Relaxed crystal structures

Pd2Ir2S5 (R-3m), relaxed in r2SCAN+rVV10:
{"group": "R-3m", "cell": {"a": 3.523, "c": 40.907}, "sites": [["Pd", "6c", 0, 0, 0.3685], ["Ir", "6c", 0, 0, 0.4415], ["S", "3a", 0, 0, 0], ["S", "6c", 0, 0, 0.1362], ["S", "6c", 0, 0, 0.2584]]}

Pd2Ir2S5 (Pna21), relaxed in r2SCAN+rVV10:
{"group": "Pna2_1", "cell": {"a": 12.198, "b": 3.585, "c": 13.983}, "sites": [["Ir", "4a", 0.214, 0.1861, 0], ["Ir", "4a", 0.0351, 0.197, 0.3321], ["Pd", "4a", 0.99, 0.6652, 0.1046], ["Pd", "4a", 0.2568, 0.6605, 0.2246], ["S", "4a", 0.1629, 0.6885, 0.3697], ["S", "4a", 0.3127, 0.6839, 0.0643], ["S", "4a", 0.1244, 0.287, 0.161], ["S", "4a", 0.4357, 0.8087, 0.2668], ["S", "4a", 0.4157, 0.2139, 0.4608]]}

Pd2Ir2S5 (Pbcn), relaxed in r2SCAN+rVV10:
{"group": "Pbcn", "cell": {"a": 16.436, "b": 6.03, "c": 6.197}, "sites": [["Ir", "8d", 0.0564, 0.25, 0.0387], ["Pd", "8d", 0.2206, 0.5042, 0.2333], ["S", "8d", 0.0792, 0.3857, 0.3987], ["S", "4c", 0, 0.9502, 0.25], ["S", "8d", 0.1936, 0.1953, 0.9892]]}

Pd2Ir2S5 (P-1), relaxed in r2SCAN+rVV10:
{"group": "P-1", "cell": {"a": 8.571, "b": 8.564, "c": 13.43, "alpha": 71.98, "beta": 91.14, "gamma": 88.15}, "sites": [["Ir", "2i", 0.612, 0.8242, 0.0693], ["Ir", "2i", 0.1129, 0.3231, 0.0769], ["Ir", "2i", 0.11, 0.8182, 0.0613], ["Ir", "2i", 0.6141, 0.3245, 0.0738], ["Ir", "2i", 0.3613, 0.4864, 0.262], ["Ir", "2i", 0.1495, 0.2028, 0.4043], ["Pd", "2i", 0.8707, 0.9759, 0.263], ["Pd", "2i", 0.845, 0.4693, 0.2661], ["Pd", "2i", 0.3753, 0.9877, 0.2664], ["Pd", "2i", 0.6576, 0.7016, 0.3933], ["Pd", "2i", 0.1564, 0.7149, 0.3997], ["Pd", "2i", 0.6514, 0.1962, 0.4051], ["S", "2i", 0.8496, 0.9048, -0.008], ["S", "2i", 0.3516, 0.3974, 0.0015], ["S", "2i", 0.8661, 0.2008, 0.1052], ["S", "2i", 0.3603, 0.7, 0.1007], ["S", "2i", 0.0032, 0.5641, 0.0945], ["S", "2i", 0.509, 0.0578, 0.1058], ["S", "2i", 0.6012, 0.3763, 0.2356], ["S", "2i", 0.7519, 0.7412, 0.2277], ["S", "2i", 0.2522, 0.2485, 0.2351], ["S", "2i", 0.1008, 0.4977, 0.3353], ["S", "2i", 0.9, 0.182, 0.3402], ["S", "2i", 0.4082, 0.6978, 0.3337], ["S", "2i", 0.9043, 0.783, 0.429], ["S", "2i", 0.4015, 0.2901, 0.4365], ["S", "2i", 0.2565, 0.9425, 0.4284]]}

Pd2Ir2S5 (Pc), relaxed in r2SCAN+rVV10:
{"group": "Pc", "cell": {"a": 6.196, "b": 30.901, "c": 6.144, "beta": 90.51}, "sites": [["Ir", "2a", 0.034, 0.2327, 0.25], ["Ir", "2a", 0.5272, 0.2334, 0.774], ["Ir", "2a", 0.9622, 0.1746, 0.7563], ["Ir", "2a", 0.4629, 0.1736, 0.2663], ["Ir", "2a", 0.0193, 0.0388, 0.7591], ["Ir", "2a", 0.5195, 0.0388, 0.258], ["Ir", "2a", 0.9615, 0.0973, 0.2575], ["Ir", "2a", 0.461, 0.0977, 0.7614], ["Pd", "2a", 0.1887, 0.2952, 0.6315], ["Pd", "2a", 0.7152, 0.3296, 0.3087], ["Pd", "2a", 0.7211, 0.3319, 0.8265], ["Pd", "2a", 0.2347, 0.3584, 0.0666], ["Pd", "2a", 0.2276, 0.4082, 0.5674], ["Pd", "2a", 0.7344, 0.4418, 0.3185], ["Pd", "2a", 0.7357, 0.4418, 0.82], ["Pd", "2a", 0.2371, 0.4767, 0.0699], ["S", "2a", 0.2486, 0.2035, 0.9657], ["S", "2a", 0.7468, 0.2041, 0.0561], ["S", "2a", 0.3875, 0.2437, 0.4067], ["S", "2a", 0.889, 0.2445, 0.6083], ["S", "2a", 0.5986, 0.1638, 0.6214], ["S", "2a", 0.099, 0.163, 0.401], ["S", "2a", 0.2409, 0.0681, 0.466], ["S", "2a", 0.7397, 0.0684, 0.552], ["S", "2a", 0.3808, 0.0272, 0.9009], ["S", "2a", 0.8802, 0.0271, 0.1151], ["S", "2a", 0.6015, 0.1086, 0.1164], ["S", "2a", 0.1004, 0.1087, 0.9027], ["S", "2a", 0.9809, 0.3043, 0.0925], ["S", "2a", 0.4762, 0.3017, 1.0425], ["S", "2a", 0.9666, 0.353, 0.5674], ["S", "2a", 0.4546, 0.3473, 0.5698], ["S", "2a", 0.9951, 0.4204, 0.0731], ["S", "2a", 0.4776, 0.4201, 0.0655], ["S", "2a", 0.9886, 0.4645, 0.5704], ["S", "2a", 0.4781, 0.4628, 0.5682]]}

Pd2Ir2S5 (P1), relaxed in r2SCAN+rVV10:
{"group": "P1", "cell": {"a": 6.088, "b": 6.2, "c": 32.159, "alpha": 90.11, "beta": 89.8, "gamma": 90.08}, "sites": [["Ir", "1a", 0.25, 0.034, 0.2243], ["Ir", "1a", 0.7381, 0.5406, 0.2243], ["Ir", "1a", 0.7464, 0.9763, 0.1673], ["Ir", "1a", 0.2449, 0.476, 0.1684], ["Ir", "1a", 0.2479, 0.9748, 0.0931], ["Ir", "1a", 0.7498, 0.4741, 0.0931], ["Ir", "1a", 0.7507, 0.0314, 0.0366], ["Ir", "1a", 0.2495, 0.5312, 0.0368], ["Ir", "1a", 0.7604, 0.0337, 0.7743], ["Ir", "1a", 0.2493, 0.529, 0.7742], ["Ir", "1a", 0.253, 0.9719, 0.8307], ["Ir", "1a", 0.7532, 0.4735, 0.8307], ["Ir", "1a", 0.7518, 0.9732, 0.9057], ["Ir", "1a", 0.2526, 0.473, 0.9057], ["Ir", "1a", 0.2517, 0.0307, 0.9621], ["Ir", "1a", 0.7506, 0.5307, 0.9621], ["Pd", "1a", 0.3837, 0.5794, 0.3059], ["Pd", "1a", -0.0228, 0.7358, 0.3365], ["Pd", "1a", 0.7696, 0.2298, 0.3412], ["Pd", "1a", 0.2638, 0.2047, 0.3428], ["Pd", "1a", 0.4992, 0.7188, 0.3916], ["Pd", "1a", 0.5041, 0.2225, 0.4492], ["Pd", "1a", 0.9744, 0.9775, 0.448], ["Pd", "1a", 0.0282, 0.4633, 0.448], ["Pd", "1a", 0.5013, 0.7216, 0.5031], ["Pd", "1a", 0.0017, 0.7223, 0.5558], ["Pd", "1a", 0.7625, 0.2482, 0.557], ["Pd", "1a", 0.24, 0.1954, 0.5567], ["Pd", "1a", 0.5025, 0.7223, 0.6084], ["Pd", "1a", 0.5007, 0.2231, 0.6668], ["Pd", "1a", 0.9711, 0.97, 0.6632], ["Pd", "1a", 0.0354, 0.4814, 0.6628], ["S", "1a", 0.3863, 0.3917, 0.2364], ["S", "1a", 0.6088, 0.9005, 0.2344], ["S", "1a", 0.9499, 0.2568, 0.1978], ["S", "1a", 0.0393, 0.7572, 0.197], ["S", "1a", 0.605, 0.6122, 0.1561], ["S", "1a", 0.3876, 0.1133, 0.1563], ["S", "1a", 0.1063, 0.6135, 0.1047], ["S", "1a", 0.8913, 0.1144, 0.1042], ["S", "1a", 0.4558, 0.2527, 0.0648], ["S", "1a", 0.5433, 0.7529, 0.0649], ["S", "1a", 0.8926, 0.3924, 0.0255], ["S", "1a", 0.1078, 0.8921, 0.0256], ["S", "1a", 0.8942, 0.392, 0.7626], ["S", "1a", 0.1136, 0.889, 0.7621], ["S", "1a", 0.4601, 0.2516, 0.8008], ["S", "1a", 0.548, 0.7537, 0.8018], ["S", "1a", 0.1115, 0.6068, 0.8425], ["S", "1a", 0.8957, 0.1081, 0.8427], ["S", "1a", 0.6104, 0.6118, 0.8942], ["S", "1a", 0.3944, 0.1119, 0.8941], ["S", "1a", 0.9581, 0.2519, 0.934], ["S", "1a", 0.0452, 0.7518, 0.9339], ["S", "1a", 0.3935, 0.3919, 0.9733], ["S", "1a", 0.608, 0.8917, 0.9732], ["S", "1a", 0.2108, 0.9421, 0.2929], ["S", "1a", 0.7654, 0.5132, 0.2947], ["S", "1a", 0.1828, 0.9171, 0.3874], ["S", "1a", 0.8174, 0.5217, 0.3881], ["S", "1a", 0.6995, 0.0307, 0.3998], ["S", "1a", 0.3069, 0.4091, 0.4005], ["S", "1a", 0.701, 0.0321, 0.498], ["S", "1a", 0.302, 0.4107, 0.4979], ["S", "1a", 0.1897, 0.9228, 0.507], ["S", "1a", 0.8129, 0.5208, 0.5074], ["S", "1a", 0.1888, 0.9226, 0.6047], ["S", "1a", 0.8159, 0.5218, 0.6048], ["S", "1a", 0.6956, 0.0363, 0.6162], ["S", "1a", 0.3082, 0.4085, 0.6154], ["S", "1a", 0.6709, -0.0325, 0.7076], ["S", "1a", 0.3389, 0.4964, 0.7062]]}

Pd2Ir2S5 (P1), relaxed in r2SCAN+rVV10:
{"group": "P1", "cell": {"a": 6.114, "b": 6.231, "c": 31.124, "alpha": 88.78, "beta": 89.58, "gamma": 90.53}, "sites": [["Ir", "1a", 0.25, 0.034, 0.2351], ["Ir", "1a", 0.7335, 0.554, 0.236], ["Ir", "1a", 0.7434, 0.987, 0.1755], ["Ir", "1a", 0.2442, 0.4831, 0.177], ["Ir", "1a", 0.2476, 0.9925, 0.0989], ["Ir", "1a", 0.7502, 0.4915, 0.0988], ["Ir", "1a", 0.7518, 0.056, 0.0406], ["Ir", "1a", 0.2508, 0.5556, 0.0409], ["Ir", "1a", 0.7542, 0.0988, 0.7688], ["Ir", "1a", 0.2617, 0.589, 0.7719], ["Ir", "1a", 0.2583, 1.0189, 0.8293], ["Ir", "1a", 0.7616, 0.523, 0.8285], ["Ir", "1a", 0.7544, 1.0123, 0.9054], ["Ir", "1a", 0.2563, 0.5125, 0.906], ["Ir", "1a", 0.254, 0.0636, 0.9638], ["Ir", "1a", 0.7533, 0.564, 0.9638], ["Pd", "1a", -0.0207, 0.2793, 0.3219], ["Pd", "1a", 0.4758, 0.2876, 0.3735], ["Pd", "1a", 0.2425, 0.7621, 0.3712], ["Pd", "1a", 0.7154, 0.8112, 0.3723], ["Pd", "1a", -0.0233, 0.2816, 0.4276], ["Pd", "1a", -0.0233, 0.776, 0.4832], ["Pd", "1a", 0.5043, 0.5379, 0.4835], ["Pd", "1a", 0.4464, 1.0129, 0.4832], ["Pd", "1a", -0.0262, 0.2689, 0.5396], ["Pd", "1a", 0.4696, 0.2595, 0.5944], ["Pd", "1a", 0.2285, 0.7339, 0.5949], ["Pd", "1a", 0.7144, 0.7896, 0.5939], ["Pd", "1a", -0.0336, 0.249, 0.6487], ["Pd", "1a", 0.9566, 0.7128, 0.7065], ["Pd", "1a", 0.4924, 0.5365, 0.7014], ["Pd", "1a", 0.4363, 1.0129, 0.7052], ["S", "1a", 0.397, 0.3863, 0.244], ["S", "1a", 0.5954, 0.8977, 0.243], ["S", "1a", 0.9466, 0.2657, 0.2086], ["S", "1a", 0.0375, 0.7654, 0.206], ["S", "1a", 0.6062, 0.6198, 0.1638], ["S", "1a", 0.3847, 0.1231, 0.1641], ["S", "1a", 0.1054, 0.6307, 0.1108], ["S", "1a", 0.8923, 0.1323, 0.1103], ["S", "1a", 0.4565, 0.2742, 0.0697], ["S", "1a", 0.5438, 0.7735, 0.0701], ["S", "1a", 0.8944, 0.4176, 0.0291], ["S", "1a", 0.1082, 0.917, 0.0294], ["S", "1a", 0.9104, 0.4423, 0.7599], ["S", "1a", 0.1297, 0.9556, 0.7581], ["S", "1a", 0.4657, 0.307, 0.7984], ["S", "1a", 0.5577, 0.8083, 0.7982], ["S", "1a", 0.1159, 0.659, 0.8418], ["S", "1a", 0.902, 0.1566, 0.8403], ["S", "1a", 0.6132, 0.6541, 0.894], ["S", "1a", 0.4001, 0.1546, 0.8941], ["S", "1a", 0.961, 0.2885, 0.9349], ["S", "1a", 0.0479, 0.7878, 0.9348], ["S", "1a", 0.3962, 0.4228, 0.9756], ["S", "1a", 0.6103, 0.9231, 0.9752], ["S", "1a", 0.1441, 0.9621, 0.3065], ["S", "1a", 0.8076, 0.5939, 0.3097], ["S", "1a", 0.654, 0.088, 0.3248], ["S", "1a", 0.2942, 0.489, 0.324], ["S", "1a", 0.6649, 0.079, 0.4226], ["S", "1a", 0.2875, 0.4879, 0.4233], ["S", "1a", 0.174, 0.972, 0.4322], ["S", "1a", 0.7804, 0.5908, 0.4327], ["S", "1a", 0.1698, 0.9588, 0.5345], ["S", "1a", 0.7796, 0.5807, 0.5339], ["S", "1a", 0.6596, 1.0682, 0.5438], ["S", "1a", 0.2874, 0.4687, 0.5443], ["S", "1a", 0.65, 1.0539, 0.6452], ["S", "1a", 0.2814, 0.4532, 0.6443], ["S", "1a", 0.1503, 0.9333, 0.6567], ["S", "1a", 0.7741, 0.5603, 0.6517]]}

Pd2Ir2S5 (P1), relaxed in r2SCAN+rVV10:
{"group": "P1", "cell": {"a": 6.11, "b": 6.218, "c": 31.594, "alpha": 89.97, "beta": 84.38, "gamma": 90.08}, "sites": [["Ir", "1a", 0.132, 0.034, 0.2355], ["Ir", "1a", 0.6241, 0.5467, 0.2346], ["Ir", "1a", 0.6537, 0.9711, 0.1755], ["Ir", "1a", 0.157, 0.4716, 0.1765], ["Ir", "1a", 0.1914, 0.9714, 0.1005], ["Ir", "1a", 0.6954, 0.4711, 0.1002], ["Ir", "1a", 0.7236, 0.0298, 0.0426], ["Ir", "1a", 0.2223, 0.5301, 0.0426], ["Ir", "1a", 0.8611, 0.0333, 0.7737], ["Ir", "1a", 0.3581, 0.5493, 0.7744], ["Ir", "1a", 0.3268, 0.9758, 0.8331], ["Ir", "1a", 0.8309, 0.4713, 0.8324], ["Ir", "1a", 0.7895, 0.9727, 0.9088], ["Ir", "1a", 0.2923, 0.4719, 0.9089], ["Ir", "1a", 0.2622, 0.03, 0.9665], ["Ir", "1a", 0.7612, 0.5299, 0.9663], ["Pd", "1a", 0.6188, 0.181, 0.2824], ["Pd", "1a", 0.3277, 0.6991, 0.3319], ["Pd", "1a", 0.802, -0.0129, 0.3828], ["Pd", "1a", 0.8438, 0.474, 0.3838], ["Pd", "1a", 0.3189, 0.2289, 0.387], ["Pd", "1a", 0.2976, 0.7412, 0.4409], ["Pd", "1a", 0.7719, 0.7446, 0.4938], ["Pd", "1a", 0.5323, 0.2695, 0.4952], ["Pd", "1a", 0.0092, 0.2172, 0.4945], ["Pd", "1a", 0.2431, 0.7457, 0.549], ["Pd", "1a", 0.218, 0.244, 0.6063], ["Pd", "1a", 0.6889, -0.0101, 0.6048], ["Pd", "1a", 0.7455, 0.5038, 0.6017], ["Pd", "1a", 0.1617, 0.742, 0.6744], ["Pd", "1a", 0.3105, 0.1994, 0.7212], ["Pd", "1a", 0.7, 0.2486, 0.6815], ["S", "1a", 0.2607, 0.3913, 0.2445], ["S", "1a", 0.4796, 0.8959, 0.243], ["S", "1a", 0.8444, 0.2552, 0.207], ["S", "1a", 0.9379, 0.7556, 0.2069], ["S", "1a", 0.5216, 0.6071, 0.1647], ["S", "1a", 0.2983, 0.1087, 0.1654], ["S", "1a", 0.0448, 0.6121, 0.1116], ["S", "1a", 0.8315, 0.1119, 0.1114], ["S", "1a", 0.4143, 0.2505, 0.0716], ["S", "1a", 0.502, 0.7505, 0.0716], ["S", "1a", 0.8714, 0.3906, 0.0311], ["S", "1a", 0.0864, 0.8907, 0.0312], ["S", "1a", -0.002, 0.3999, 0.7624], ["S", "1a", 0.216, 0.8966, 0.7658], ["S", "1a", 0.5483, 0.2588, 0.8019], ["S", "1a", 0.6407, 0.7577, 0.8029], ["S", "1a", 0.1828, 0.609, 0.8445], ["S", "1a", 0.9607, 0.1112, 0.8441], ["S", "1a", 0.6537, 0.6123, 0.8972], ["S", "1a", 0.4398, 0.1132, 0.8975], ["S", "1a", 0.9826, 0.251, 0.9376], ["S", "1a", 0.0699, 0.7511, 0.9376], ["S", "1a", 0.3988, 0.3905, 0.9779], ["S", "1a", 0.613, 0.8902, 0.9778], ["S", "1a", 0.0285, 0.9055, 0.3131], ["S", "1a", 0.6639, 0.5141, 0.3115], ["S", "1a", 0.5225, 0.0078, 0.3416], ["S", "1a", 0.1309, 0.3879, 0.3357], ["S", "1a", 0.5073, 0.0487, 0.4362], ["S", "1a", 0.0969, 0.4335, 0.4342], ["S", "1a", 0.9883, 0.9442, 0.4441], ["S", "1a", 0.6055, 0.541, 0.4447], ["S", "1a", 0.9314, 0.9443, 0.5445], ["S", "1a", 0.5575, 0.5468, 0.5434], ["S", "1a", 0.4384, 0.0555, 0.5556], ["S", "1a", 0.0488, 0.4314, 0.5544], ["S", "1a", 0.3787, 0.0356, 0.6556], ["S", "1a", -0.0145, 0.4435, 0.6526], ["S", "1a", 0.8313, 0.9218, 0.7012], ["S", "1a", 0.4548, 0.5308, 0.6999]]}

Ir2S3 (R-3c), relaxed in r2SCAN+rVV10:
{"group": "R-3c", "cell": {"a": 5.987, "c": 15.696}, "sites": [["Ir", "12c", 0, 0, 0.3519], ["S", "18e", 0.2971, 0, 0.25]]}

Pd2Ir2S5 (P1), relaxed in r2SCAN+rVV10:
{"group": "P1", "cell": {"a": 6.074, "b": 6.278, "c": 32.274, "alpha": 92.31, "beta": 89.95, "gamma": 90.13}, "sites": [["Ir", "1a", 0.25, 0.069, 0.2256], ["Ir", "1a", 0.7413, 0.5773, 0.2256], ["Ir", "1a", 0.7463, 0.9932, 0.1701], ["Ir", "1a", 0.2458, 0.4926, 0.1713], ["Ir", "1a", 0.7495, 0.5962, 0.0917], ["Ir", "1a", 0.2492, 0.0966, 0.0917], ["Ir", "1a", 0.2502, 0.5118, 0.0375], ["Ir", "1a", 0.7498, 0.0117, 0.0372], ["Ir", "1a", 0.2497, 0.1141, 0.9582], ["Ir", "1a", 0.7501, 0.6141, 0.9582], ["Ir", "1a", 0.7505, 0.03, 0.9038], ["Ir", "1a", 0.2493, 0.5298, 0.9039], ["Ir", "1a", 0.7512, 0.6357, 0.8248], ["Ir", "1a", 0.25, 0.1352, 0.8248], ["Ir", "1a", 0.2478, 0.5542, 0.7702], ["Ir", "1a", 0.7517, 0.0577, 0.7701], ["Pd", "1a", 0.3863, 0.6292, 0.307], ["Pd", "1a", 0.9806, 0.793, 0.3372], ["Pd", "1a", 0.7724, 0.2903, 0.3414], ["Pd", "1a", 0.2666, 0.2621, 0.3431], ["Pd", "1a", 0.5033, 0.7871, 0.3918], ["Pd", "1a", 0.5083, 0.3015, 0.4486], ["Pd", "1a", 0.9786, 0.0574, 0.4475], ["Pd", "1a", 0.0334, 0.5418, 0.4475], ["Pd", "1a", 0.5063, 0.8113, 0.5025], ["Pd", "1a", 0.0067, 0.8216, 0.5546], ["Pd", "1a", 0.7676, 0.349, 0.5553], ["Pd", "1a", 0.2452, 0.295, 0.5555], ["Pd", "1a", 0.5053, 0.8319, 0.606], ["Pd", "1a", 0.505, 0.343, 0.6639], ["Pd", "1a", 0.9684, 0.0846, 0.6607], ["Pd", "1a", 0.0393, 0.5999, 0.6616], ["S", "1a", 0.3881, 0.4308, 0.239], ["S", "1a", 0.6103, 0.94, 0.2372], ["S", "1a", 0.9504, 0.2834, 0.199], ["S", "1a", 0.0411, 0.7837, 0.198], ["S", "1a", 0.5968, 0.6438, 0.1583], ["S", "1a", 0.3965, 0.1435, 0.1586], ["S", "1a", 0.8994, 0.9481, 0.1038], ["S", "1a", 0.0986, 0.4468, 0.1044], ["S", "1a", 0.4545, 0.8044, 0.0645], ["S", "1a", 0.5452, 0.3039, 0.0646], ["S", "1a", 0.1001, 0.1608, 0.0248], ["S", "1a", 0.9001, 0.661, 0.0249], ["S", "1a", 0.4001, 0.4651, 0.9707], ["S", "1a", 0.5994, 0.965, 0.9705], ["S", "1a", 0.9547, 0.322, 0.9311], ["S", "1a", 0.0452, 0.8219, 0.9309], ["S", "1a", 0.6002, 0.6785, 0.8912], ["S", "1a", 0.4003, 0.1789, 0.8913], ["S", "1a", 0.901, 0.9864, 0.8372], ["S", "1a", 0.0985, 0.4847, 0.8374], ["S", "1a", 0.4556, 0.8443, 0.7981], ["S", "1a", 0.5452, 0.346, 0.797], ["S", "1a", 0.1088, 0.194, 0.7565], ["S", "1a", 0.8938, 0.697, 0.7557], ["S", "1a", 0.2131, -0.0102, 0.2939], ["S", "1a", 0.7702, 0.5631, 0.2956], ["S", "1a", 0.1876, 0.9848, 0.3875], ["S", "1a", 0.821, 0.5892, 0.3882], ["S", "1a", 0.7023, 0.1, 0.3994], ["S", "1a", 0.3123, 0.48, 0.4002], ["S", "1a", 0.7044, 0.12, 0.4972], ["S", "1a", 0.3086, 0.4998, 0.4973], ["S", "1a", 0.195, 0.0131, 0.5064], ["S", "1a", 0.8178, 0.6116, 0.5064], ["S", "1a", 0.1925, 0.0329, 0.6031], ["S", "1a", 0.8185, 0.6309, 0.6032], ["S", "1a", 0.6986, 0.1455, 0.6129], ["S", "1a", 0.3119, 0.5219, 0.6138], ["S", "1a", 0.6607, 0.0807, 0.703], ["S", "1a", 0.3436, 0.6078, 0.7045]]}

Pd2Ir2S5 (Pc), relaxed in r2SCAN+rVV10:
{"group": "Pc", "cell": {"a": 3.589, "b": 16.963, "c": 9.979, "beta": 93.33}, "sites": [["Pd", "2a", 0, 0.0086, 0], ["Pd", "2a", 0.1861, 0.4051, 0.1218], ["Pd", "2a", 0.188, 0.2084, 0.6223], ["Pd", "2a", 0.4668, 0.065, 0.8224], ["Ir", "2a", 0.4438, 0.4306, 0.77], ["Ir", "2a", 0.4566, 0.1772, 0.2661], ["Ir", "2a", 0.9298, 0.3752, 0.4673], ["Ir", "2a", 0.9338, 0.2461, 0.9699], ["S", "2a", 0.4048, 0.2003, 0.844], ["S", "2a", 0.4022, 0.4319, 0.3445], ["S", "2a", 0.4418, 0.3311, 0.6048], ["S", "2a", 0.4503, 0.2818, 0.1128], ["S", "2a", 0.4631, 0.0627, 0.3872], ["S", "2a", 0.929, 0.4725, 0.6304], ["S", "2a", 0.9396, 0.1321, 0.1183], ["S", "2a", 0.954, 0.0827, 0.6704], ["S", "2a", 0.9726, 0.3792, 0.8975], ["S", "2a", 0.9771, 0.2346, 0.3911]]}

PdIr2S4 (P21/c), relaxed in r2SCAN+rVV10:
{"group": "P2_1/c", "cell": {"a": 3.579, "b": 6.567, "c": 9.933, "beta": 93.97}, "sites": [["Pd", "2a", 0, 0, 0], ["Ir", "4e", 0.2578, 0.5706, 0.1513], ["S", "4e", 0.2124, 0.9263, 0.225], ["S", "4e", 0.26, 0.316, 0.9885]]}
